Relaxed structures from a DFT study of Al(CH3)2Cl adsorbed on Al-terminated θ-CuAl2(001) precovered with 15.7 Al per nm²

They can include metastable forms and reference structures, such as a clean host or a free molecule. Learned potentials proposed many of the starting structures, and made any amorphous part.

A slab (Al88C2ClCu24H6), relaxed in rev-vdW-DF2 with the first 48 atoms held:
121
Lattice="12.0884 0 0 0 12.0884 0 0 0 27.5" pbc="T T F"
Al 3.979 0.957 6
Al 10.023 0.957 6
Al 0.957 2.065 6
Al 7.001 2.065 6
Al 5.088 3.979 6
Al 11.132 3.979 6
Al 2.065 5.088 6
Al 8.11 5.088 6
Al 3.979 7.001 6
Al 10.023 7.001 6
Al 0.957 8.11 6
Al 7.001 8.11 6
Al 5.088 10.023 6
Al 11.132 10.023 6
Al 2.065 11.132 6
Al 8.11 11.132 6
Cu 0 0 7.218
Cu 6.044 0 7.218
Cu 3.022 3.022 7.218
Cu 9.066 3.022 7.218
Cu 0 6.044 7.218
Cu 6.044 6.044 7.218
Cu 3.022 9.066 7.218
Cu 9.066 9.066 7.218
Al 2.065 0.957 8.435
Al 8.11 0.957 8.435
Al 5.088 2.065 8.435
Al 11.132 2.065 8.435
Al 0.957 3.979 8.435
Al 7.001 3.979 8.435
Al 3.979 5.088 8.435
Al 10.023 5.088 8.435
Al 2.065 7.001 8.435
Al 8.11 7.001 8.435
Al 5.088 8.11 8.435
Al 11.132 8.11 8.435
Al 0.957 10.023 8.435
Al 7.001 10.023 8.435
Al 3.979 11.132 8.435
Al 10.023 11.132 8.435
Cu 0 0 9.653
Cu 6.044 0 9.653
Cu 3.022 3.022 9.653
Cu 9.066 3.022 9.653
Cu 0 6.044 9.653
Cu 6.044 6.044 9.653
Cu 3.022 9.066 9.653
Cu 9.066 9.066 9.653
Al 9.994 0.93 10.821
Al 3.959 0.961 10.774
Al 0.933 2.082 10.803
Al 7.01 2.05 10.817
Al 5.048 4.021 10.831
Al 11.145 3.957 10.816
Al 2.083 5.11 10.848
Al 8.104 5.1 10.783
Al 10.008 6.984 10.771
Al 1.018 8.057 10.836
Al 6.992 8.128 10.831
Al 5.121 10.003 10.827
Al 11.133 10.024 10.805
Al 2.072 11.146 10.772
Al 3.979 7.007 10.88
Al 8.103 11.131 10.867
Cu 9.055 3.019 12.115
Cu 2.985 3.058 12.114
Cu 0.014 5.999 12.123
Cu 6.018 6.06 12.125
Cu 9.087 9.107 12.13
Cu 12.054 12.072 12.12
Cu 3.068 9.061 12.151
Cu 6.067 12.082 12.156
Al 5.092 2.128 12.974
Al 6.971 3.938 13.007
Al 11.206 8.104 12.964
Al 0.931 9.965 12.972
Al 3.889 11.239 13.005
Al 11.092 2.073 13.146
Al 9.976 5.112 13.078
Al 8.094 7.033 13.094
Al 1.908 1.074 13.173
Al 0.958 4.009 13.306
Al 3.918 5.156 13.28
Al 5.117 8.108 13.317
Al 7.063 10.05 13.333
Al 9.985 11.204 13.297
Al 8.122 1.008 13.354
Al 2.047 7 13.356
Al 5.865 0.196 14.748
Al 3.146 2.885 14.753
Al 6.21 5.821 14.776
Al 11.835 6.136 14.81
Al 9.382 8.892 14.76
Al 2.893 9.29 14.774
Al 8.924 3.322 14.898
Al 0.237 11.757 14.874
Al 3.056 0.063 15.396
Al 5.938 3.082 15.363
Al 0.091 8.952 15.355
Al 9.996 0.903 15.491
Al 0.309 2.351 15.461
Al 9.056 6.081 15.48
Al 6.946 8.28 15.58
Al 4.439 7.477 16.031
Al 7.851 10.858 15.97
Al 1.478 4.549 16.178
Al 4.144 4.846 16.3
Al 1.803 7.205 16.319
Al 5.084 10.168 16.26
Al 7.614 1.428 16.512
Al 10.479 10.598 16.568
Al 2.969 0.143 18.089
H 4.687 2.077 18.344
H 1.154 10.398 18.372
Cl 4.675 10.616 18.495
H 0.46 12.019 18.64
H 3.034 2.656 18.658
C 3.725 1.81 18.811
C 1.347 11.387 18.817
H 3.894 1.706 19.896
H 1.447 11.253 19.908

A slab (Al88C2ClCu24H6), relaxed in rev-vdW-DF2 with the first 48 atoms held:
121
Lattice="12.0884 0 0 0 12.0884 0 0 0 27.5" pbc="T T F"
Al 3.979 0.957 6
Al 10.023 0.957 6
Al 0.957 2.065 6
Al 7.001 2.065 6
Al 5.088 3.979 6
Al 11.132 3.979 6
Al 2.065 5.088 6
Al 8.11 5.088 6
Al 3.979 7.001 6
Al 10.023 7.001 6
Al 0.957 8.11 6
Al 7.001 8.11 6
Al 5.088 10.023 6
Al 11.132 10.023 6
Al 2.065 11.132 6
Al 8.11 11.132 6
Cu 0 0 7.218
Cu 6.044 0 7.218
Cu 3.022 3.022 7.218
Cu 9.066 3.022 7.218
Cu 0 6.044 7.218
Cu 6.044 6.044 7.218
Cu 3.022 9.066 7.218
Cu 9.066 9.066 7.218
Al 2.065 0.957 8.435
Al 8.11 0.957 8.435
Al 5.088 2.065 8.435
Al 11.132 2.065 8.435
Al 0.957 3.979 8.435
Al 7.001 3.979 8.435
Al 3.979 5.088 8.435
Al 10.023 5.088 8.435
Al 2.065 7.001 8.435
Al 8.11 7.001 8.435
Al 5.088 8.11 8.435
Al 11.132 8.11 8.435
Al 0.957 10.023 8.435
Al 7.001 10.023 8.435
Al 3.979 11.132 8.435
Al 10.023 11.132 8.435
Cu 0 0 9.653
Cu 6.044 0 9.653
Cu 3.022 3.022 9.653
Cu 9.066 3.022 9.653
Cu 0 6.044 9.653
Cu 6.044 6.044 9.653
Cu 3.022 9.066 9.653
Cu 9.066 9.066 9.653
Al 3.974 0.936 10.787
Al 10.011 0.937 10.844
Al 7.058 2.025 10.836
Al 0.96 2.07 10.842
Al 5.093 3.978 10.801
Al 11.159 3.96 10.806
Al 2.096 5.113 10.806
Al 8.12 5.108 10.762
Al 10.001 7.01 10.778
Al 0.946 8.109 10.808
Al 6.973 8.124 10.841
Al 5.099 9.995 10.839
Al 11.079 10.069 10.845
Al 2.071 11.142 10.782
Al 3.978 7.013 10.865
Al 8.095 11.127 10.89
Cu 0.001 0.035 12.121
Cu 3.046 3.011 12.107
Cu 9.132 3.015 12.129
Cu 5.983 6.045 12.139
Cu 12.079 6.052 12.115
Cu 2.99 9.019 12.132
Cu 9.015 9.105 12.147
Cu 6.068 12.064 12.14
Al 5.18 2.125 12.971
Al 7.047 3.955 12.992
Al 9.94 5.181 13.02
Al 11.126 8.133 13.025
Al 0.86 10.007 12.971
Al 0.986 4.021 13.12
Al 3.967 11.101 13.094
Al 2.083 0.983 13.167
Al 11.156 2.059 13.245
Al 8.015 7.053 13.176
Al 8.139 0.967 13.28
Al 3.907 5.044 13.27
Al 2.041 6.95 13.296
Al 10.029 11.194 13.29
Al 5.022 8.075 13.382
Al 6.95 10.001 13.375
Al 6.133 5.796 14.738
Al 2.701 9.198 14.738
Al 5.854 0.182 14.774
Al 9.058 3.237 14.814
Al 11.819 6.133 14.83
Al 9.201 8.928 14.767
Al 0.227 11.953 14.842
Al 3.443 2.638 14.969
Al 0.732 2.621 15.343
Al 6.253 2.978 15.377
Al 2.169 5.06 15.422
Al 11.959 9.155 15.393
Al 9.089 5.986 15.485
Al 3.06 11.948 15.53
Al 5.071 9.851 15.674
Al 7.978 1.084 16.122
Al 4.278 7.28 16.112
Al 7.134 7.808 16.195
Al 7.552 10.514 16.238
Al 10.181 11.014 16.175
Al 10.595 1.557 16.343
Al 1.573 7.439 16.435
Al 4.524 4.606 16.587
Al 0.737 3.04 18.075
H 11.791 5.426 18.257
H 1.901 0.746 18.439
H 3.104 2.056 18.5
Cl 10.748 2.047 18.62
H 1.42 5.452 18.747
C 2.075 1.779 18.781
C 0.49 4.862 18.781
H 0.188 4.775 19.84
H 2.016 1.781 19.883

A slab (Al88C2ClCu24H6), relaxed in rev-vdW-DF2 with the first 48 atoms held:
121
Lattice="12.0884 0 0 0 12.0884 0 0 0 27.5" pbc="T T F"
Al 3.979 0.957 6
Al 10.023 0.957 6
Al 0.957 2.065 6
Al 7.001 2.065 6
Al 5.088 3.979 6
Al 11.132 3.979 6
Al 2.065 5.088 6
Al 8.11 5.088 6
Al 3.979 7.001 6
Al 10.023 7.001 6
Al 0.957 8.11 6
Al 7.001 8.11 6
Al 5.088 10.023 6
Al 11.132 10.023 6
Al 2.065 11.132 6
Al 8.11 11.132 6
Cu 0 0 7.218
Cu 6.044 0 7.218
Cu 3.022 3.022 7.218
Cu 9.066 3.022 7.218
Cu 0 6.044 7.218
Cu 6.044 6.044 7.218
Cu 3.022 9.066 7.218
Cu 9.066 9.066 7.218
Al 2.065 0.957 8.435
Al 8.11 0.957 8.435
Al 5.088 2.065 8.435
Al 11.132 2.065 8.435
Al 0.957 3.979 8.435
Al 7.001 3.979 8.435
Al 3.979 5.088 8.435
Al 10.023 5.088 8.435
Al 2.065 7.001 8.435
Al 8.11 7.001 8.435
Al 5.088 8.11 8.435
Al 11.132 8.11 8.435
Al 0.957 10.023 8.435
Al 7.001 10.023 8.435
Al 3.979 11.132 8.435
Al 10.023 11.132 8.435
Cu 0 0 9.653
Cu 6.044 0 9.653
Cu 3.022 3.022 9.653
Cu 9.066 3.022 9.653
Cu 0 6.044 9.653
Cu 6.044 6.044 9.653
Cu 3.022 9.066 9.653
Cu 9.066 9.066 9.653
Al 10.002 0.926 10.822
Al 3.965 0.956 10.787
Al 0.961 2.06 10.838
Al 7.008 2.067 10.806
Al 11.167 3.94 10.792
Al 5.044 4.035 10.834
Al 8.112 5.101 10.766
Al 10.018 6.991 10.769
Al 1.002 8.07 10.834
Al 6.977 8.142 10.819
Al 5.103 10.02 10.841
Al 11.12 10.032 10.82
Al 2.077 11.14 10.787
Al 2.088 5.096 10.856
Al 3.973 7.006 10.876
Al 8.108 11.133 10.862
Cu 2.997 3.03 12.124
Cu 9.068 3.002 12.111
Cu 0.034 5.997 12.122
Cu 6.02 6.083 12.126
Cu 3.028 9.058 12.137
Cu 12.076 12.082 12.098
Cu 6.088 0.026 12.152
Cu 9.063 9.111 12.158
Al 5.116 2.166 12.964
Al 6.989 3.972 12.992
Al 8.148 6.971 13.029
Al 11.19 8.098 12.973
Al 0.897 9.992 12.997
Al 11.138 2.07 13.13
Al 10.031 5.066 13.057
Al 3.945 11.191 13.063
Al 1.959 0.987 13.209
Al 8.203 0.933 13.295
Al 1.006 3.996 13.315
Al 3.94 5.106 13.312
Al 2.086 6.98 13.325
Al 5.087 8.13 13.292
Al 7.045 10.075 13.326
Al 10.123 11.149 13.375
Al 5.899 0.328 14.765
Al 3.192 2.798 14.809
Al 8.944 3.259 14.823
Al 6.24 5.884 14.757
Al 11.879 6.109 14.79
Al 9.293 8.855 14.762
Al 2.808 9.277 14.793
Al 0.443 11.662 15.113
Al 0.381 2.289 15.444
Al 5.999 3.147 15.362
Al 9.106 5.999 15.425
Al 0.051 8.864 15.364
Al 10.066 0.864 15.482
Al 5.342 9.911 15.506
Al 3.18 12.08 15.531
Al 7.881 10.893 15.939
Al 4.486 7.467 16.017
Al 1.499 4.505 16.176
Al 7.228 7.983 16.248
Al 4.159 4.844 16.284
Al 1.842 7.158 16.309
Al 7.683 1.477 16.509
Al 10.495 10.556 16.535
Cl 7.527 8.008 18.538
H 4.612 10.018 18.466
Al 7.214 10.397 18.535
H 5.009 11.714 18.82
C 5.316 10.671 19.006
H 8.862 0 19.608
H 9.588 10.465 19.611
C 8.645 11.017 19.745
H 5.182 10.473 20.084
H 8.321 10.875 20.79

A slab (Al88C2ClCu24H6), relaxed in rev-vdW-DF2 with the first 48 atoms held:
121
Lattice="12.0884 0 0 0 12.0884 0 0 0 27.5" pbc="T T F"
Al 3.979 0.957 6
Al 10.023 0.957 6
Al 0.957 2.065 6
Al 7.001 2.065 6
Al 5.088 3.979 6
Al 11.132 3.979 6
Al 2.065 5.088 6
Al 8.11 5.088 6
Al 3.979 7.001 6
Al 10.023 7.001 6
Al 0.957 8.11 6
Al 7.001 8.11 6
Al 5.088 10.023 6
Al 11.132 10.023 6
Al 2.065 11.132 6
Al 8.11 11.132 6
Cu 0 0 7.218
Cu 6.044 0 7.218
Cu 3.022 3.022 7.218
Cu 9.066 3.022 7.218
Cu 0 6.044 7.218
Cu 6.044 6.044 7.218
Cu 3.022 9.066 7.218
Cu 9.066 9.066 7.218
Al 2.065 0.957 8.435
Al 8.11 0.957 8.435
Al 5.088 2.065 8.435
Al 11.132 2.065 8.435
Al 0.957 3.979 8.435
Al 7.001 3.979 8.435
Al 3.979 5.088 8.435
Al 10.023 5.088 8.435
Al 2.065 7.001 8.435
Al 8.11 7.001 8.435
Al 5.088 8.11 8.435
Al 11.132 8.11 8.435
Al 0.957 10.023 8.435
Al 7.001 10.023 8.435
Al 3.979 11.132 8.435
Al 10.023 11.132 8.435
Cu 0 0 9.653
Cu 6.044 0 9.653
Cu 3.022 3.022 9.653
Cu 9.066 3.022 9.653
Cu 0 6.044 9.653
Cu 6.044 6.044 9.653
Cu 3.022 9.066 9.653
Cu 9.066 9.066 9.653
Al 3.951 0.946 10.795
Al 9.987 0.929 10.806
Al 0.976 2.061 10.838
Al 7.004 2.066 10.809
Al 11.171 3.937 10.795
Al 5.042 4.027 10.834
Al 8.109 5.106 10.761
Al 10.018 7 10.78
Al 1.012 8.078 10.842
Al 6.97 8.145 10.814
Al 11.144 10.025 10.806
Al 2.063 11.134 10.812
Al 2.087 5.09 10.865
Al 3.962 7.013 10.88
Al 5.088 10.022 10.864
Al 8.103 11.124 10.879
Cu 12.06 0.029 12.018
Cu 2.984 2.993 12.137
Cu 9.075 3.004 12.112
Cu 0.023 6.013 12.123
Cu 6.001 6.083 12.125
Cu 6.083 0.015 12.176
Cu 2.984 9.075 12.174
Cu 9.074 9.099 12.154
Al 11.268 8.179 12.941
Al 5.13 2.176 12.955
Al 7.008 3.982 12.999
Al 9.998 5.102 13.025
Al 11.148 2.057 13.113
Al 8.111 6.995 13.053
Al 3.909 11.215 13.078
Al 0.893 10.202 13.18
Al 1.833 0.963 13.316
Al 8.167 0.964 13.314
Al 1.006 4.001 13.316
Al 3.919 5.085 13.3
Al 2.077 6.967 13.323
Al 5.066 8.121 13.321
Al 7.03 10.03 13.32
Al 10.126 11.187 13.258
Al 6.202 5.868 14.748
Al 9.353 8.855 14.735
Al 5.877 0.359 14.803
Al 3.195 2.761 14.801
Al 9.017 3.233 14.807
Al 11.85 6.13 14.764
Al 2.833 9.22 14.809
Al 10.107 0.754 15.434
Al 0.365 2.233 15.449
Al 6.009 3.154 15.363
Al 9.102 5.96 15.415
Al 0.048 8.847 15.397
Al 5.326 9.929 15.548
Al 0.583 11.583 15.602
Al 3.246 12.04 15.579
Al 7.9 10.918 15.816
Al 1.462 4.48 16.125
Al 4.507 7.46 16.095
Al 7.246 7.969 16.128
Al 4.124 4.835 16.248
Al 1.837 7.115 16.32
Al 7.737 1.495 16.48
Al 10.446 10.481 16.644
Al 8.288 10.265 18.314
Cl 7.782 8.012 18.488
H 11.335 9.6 18.554
C 10.42 10.175 18.795
H 10.73 11.13 19.245
H 9.984 9.556 19.603
H 6.421 11.267 19.749
H 7.908 0.13 19.941
C 7.515 11.193 19.856
H 7.728 10.665 20.799

A slab (Al88C2ClCu24H6), relaxed in rev-vdW-DF2 with the first 48 atoms held:
121
Lattice="12.0884 0 0 0 12.0884 0 0 0 27.5" pbc="T T F"
Al 3.979 0.957 6
Al 10.023 0.957 6
Al 0.957 2.065 6
Al 7.001 2.065 6
Al 5.088 3.979 6
Al 11.132 3.979 6
Al 2.065 5.088 6
Al 8.11 5.088 6
Al 3.979 7.001 6
Al 10.023 7.001 6
Al 0.957 8.11 6
Al 7.001 8.11 6
Al 5.088 10.023 6
Al 11.132 10.023 6
Al 2.065 11.132 6
Al 8.11 11.132 6
Cu 0 0 7.218
Cu 6.044 0 7.218
Cu 3.022 3.022 7.218
Cu 9.066 3.022 7.218
Cu 0 6.044 7.218
Cu 6.044 6.044 7.218
Cu 3.022 9.066 7.218
Cu 9.066 9.066 7.218
Al 2.065 0.957 8.435
Al 8.11 0.957 8.435
Al 5.088 2.065 8.435
Al 11.132 2.065 8.435
Al 0.957 3.979 8.435
Al 7.001 3.979 8.435
Al 3.979 5.088 8.435
Al 10.023 5.088 8.435
Al 2.065 7.001 8.435
Al 8.11 7.001 8.435
Al 5.088 8.11 8.435
Al 11.132 8.11 8.435
Al 0.957 10.023 8.435
Al 7.001 10.023 8.435
Al 3.979 11.132 8.435
Al 10.023 11.132 8.435
Cu 0 0 9.653
Cu 6.044 0 9.653
Cu 3.022 3.022 9.653
Cu 9.066 3.022 9.653
Cu 0 6.044 9.653
Cu 6.044 6.044 9.653
Cu 3.022 9.066 9.653
Cu 9.066 9.066 9.653
Al 9.993 0.931 10.822
Al 3.965 0.966 10.784
Al 0.944 2.077 10.815
Al 7.008 2.061 10.816
Al 5.046 4.029 10.837
Al 11.151 3.956 10.808
Al 8.104 5.102 10.774
Al 10.011 6.991 10.769
Al 1.011 8.065 10.832
Al 6.987 8.132 10.824
Al 5.112 10.012 10.84
Al 11.128 10.029 10.809
Al 2.072 11.146 10.776
Al 2.083 5.105 10.854
Al 3.972 7.008 10.875
Al 8.104 11.134 10.86
Cu 9.061 3.022 12.107
Cu 2.994 3.051 12.125
Cu 0.022 6 12.12
Cu 6.01 6.07 12.124
Cu 3.046 9.07 12.14
Cu 9.083 9.118 12.147
Cu 12.056 12.08 12.114
Cu 6.069 0.006 12.158
Al 5.107 2.149 12.981
Al 6.984 3.961 13.009
Al 11.206 8.104 12.962
Al 0.915 9.985 12.981
Al 3.877 11.251 13.02
Al 11.12 2.091 13.121
Al 9.974 5.129 13.052
Al 8.09 7.034 13.087
Al 1.903 1.065 13.195
Al 8.144 0.996 13.332
Al 0.993 4.018 13.317
Al 3.92 5.142 13.301
Al 2.055 7.009 13.348
Al 5.089 8.127 13.289
Al 7.048 10.074 13.317
Al 10.037 11.185 13.324
Al 5.849 0.234 14.753
Al 3.17 2.836 14.808
Al 8.976 3.302 14.841
Al 6.209 5.853 14.782
Al 11.839 6.124 14.796
Al 9.379 8.859 14.79
Al 2.854 9.324 14.782
Al 0.336 11.713 15.002
Al 5.948 3.126 15.37
Al 0.09 8.918 15.351
Al 3.063 0.068 15.487
Al 10.023 0.866 15.478
Al 0.313 2.339 15.45
Al 9.055 6.054 15.464
Al 6.859 8.378 15.489
Al 7.874 10.907 15.922
Al 4.421 7.521 16.013
Al 1.473 4.535 16.175
Al 4.132 4.877 16.289
Al 1.805 7.186 16.325
Al 4.997 10.253 16.287
Al 7.649 1.478 16.447
Al 10.5 10.571 16.587
H 7.054 7.666 18.455
Al 7.417 10.265 18.532
Cl 5.017 10.537 18.575
H 8.746 8.065 18.821
C 7.702 8.37 19.002
H 7.448 0.566 19.564
H 9.084 11.957 19.578
C 8.016 11.725 19.717
H 7.497 8.232 20.078
H 7.877 11.418 20.768

A slab (Al87Cu24), relaxed in rev-vdW-DF2 with the first 48 atoms held:
111
Lattice="12.0884 0 0 0 12.0884 0 0 0 27.5" pbc="T T F"
Al 3.979 0.957 6
Al 10.023 0.957 6
Al 0.957 2.065 6
Al 7.001 2.065 6
Al 5.088 3.979 6
Al 11.132 3.979 6
Al 2.065 5.088 6
Al 8.11 5.088 6
Al 3.979 7.001 6
Al 10.023 7.001 6
Al 0.957 8.11 6
Al 7.001 8.11 6
Al 5.088 10.023 6
Al 11.132 10.023 6
Al 2.065 11.132 6
Al 8.11 11.132 6
Cu 0 0 7.218
Cu 6.044 0 7.218
Cu 3.022 3.022 7.218
Cu 9.066 3.022 7.218
Cu 0 6.044 7.218
Cu 6.044 6.044 7.218
Cu 3.022 9.066 7.218
Cu 9.066 9.066 7.218
Al 2.065 0.957 8.435
Al 8.11 0.957 8.435
Al 5.088 2.065 8.435
Al 11.132 2.065 8.435
Al 0.957 3.979 8.435
Al 7.001 3.979 8.435
Al 3.979 5.088 8.435
Al 10.023 5.088 8.435
Al 2.065 7.001 8.435
Al 8.11 7.001 8.435
Al 5.088 8.11 8.435
Al 11.132 8.11 8.435
Al 0.957 10.023 8.435
Al 7.001 10.023 8.435
Al 3.979 11.132 8.435
Al 10.023 11.132 8.435
Cu 0 0 9.653
Cu 6.044 0 9.653
Cu 3.022 3.022 9.653
Cu 9.066 3.022 9.653
Cu 0 6.044 9.653
Cu 6.044 6.044 9.653
Cu 3.022 9.066 9.653
Cu 9.066 9.066 9.653
Al 3.961 0.946 10.79
Al 9.994 0.931 10.811
Al 0.963 2.061 10.841
Al 7.011 2.065 10.813
Al 11.159 3.946 10.806
Al 5.043 4.026 10.838
Al 8.103 5.109 10.77
Al 10.004 6.994 10.766
Al 1 8.074 10.842
Al 6.98 8.138 10.837
Al 11.129 10.031 10.814
Al 2.076 11.133 10.802
Al 2.083 5.094 10.855
Al 3.971 7.015 10.884
Al 5.103 10.014 10.852
Al 8.102 11.129 10.88
Cu 6.092 0.014 12.147
Cu 12.075 0.001 12.068
Cu 2.993 3.003 12.125
Cu 9.07 3.025 12.116
Cu 0.008 5.994 12.118
Cu 6.002 6.085 12.13
Cu 9.067 9.123 12.146
Cu 3.019 9.055 12.153
Al 5.124 2.149 12.967
Al 6.992 3.976 13.011
Al 9.928 5.169 13.012
Al 11.205 8.121 12.956
Al 11.132 2.063 13.112
Al 0.9 10.053 13.064
Al 3.971 11.161 13.102
Al 1.937 0.944 13.238
Al 8.04 7.085 13.167
Al 8.206 0.955 13.292
Al 0.99 3.983 13.293
Al 3.903 5.093 13.282
Al 2.057 6.971 13.311
Al 10.139 11.18 13.335
Al 5.088 8.142 13.366
Al 7.04 10.064 13.401
Al 5.953 0.291 14.742
Al 6.157 5.864 14.745
Al 9.323 8.932 14.737
Al 3.183 2.779 14.793
Al 8.989 3.276 14.827
Al 11.846 6.089 14.766
Al 2.82 9.227 14.801
Al 0.533 11.611 15.332
Al 10.106 0.847 15.434
Al 0.392 2.255 15.407
Al 5.997 3.119 15.383
Al 0.026 8.836 15.387
Al 9.105 6.005 15.476
Al 3.237 12.073 15.562
Al 5.238 10 15.692
Al 7.241 7.956 16.113
Al 7.809 10.786 16.123
Al 1.459 4.477 16.166
Al 4.112 4.843 16.239
Al 4.52 7.482 16.172
Al 1.851 7.109 16.252
Al 7.72 1.425 16.455
Al 10.461 10.553 16.586
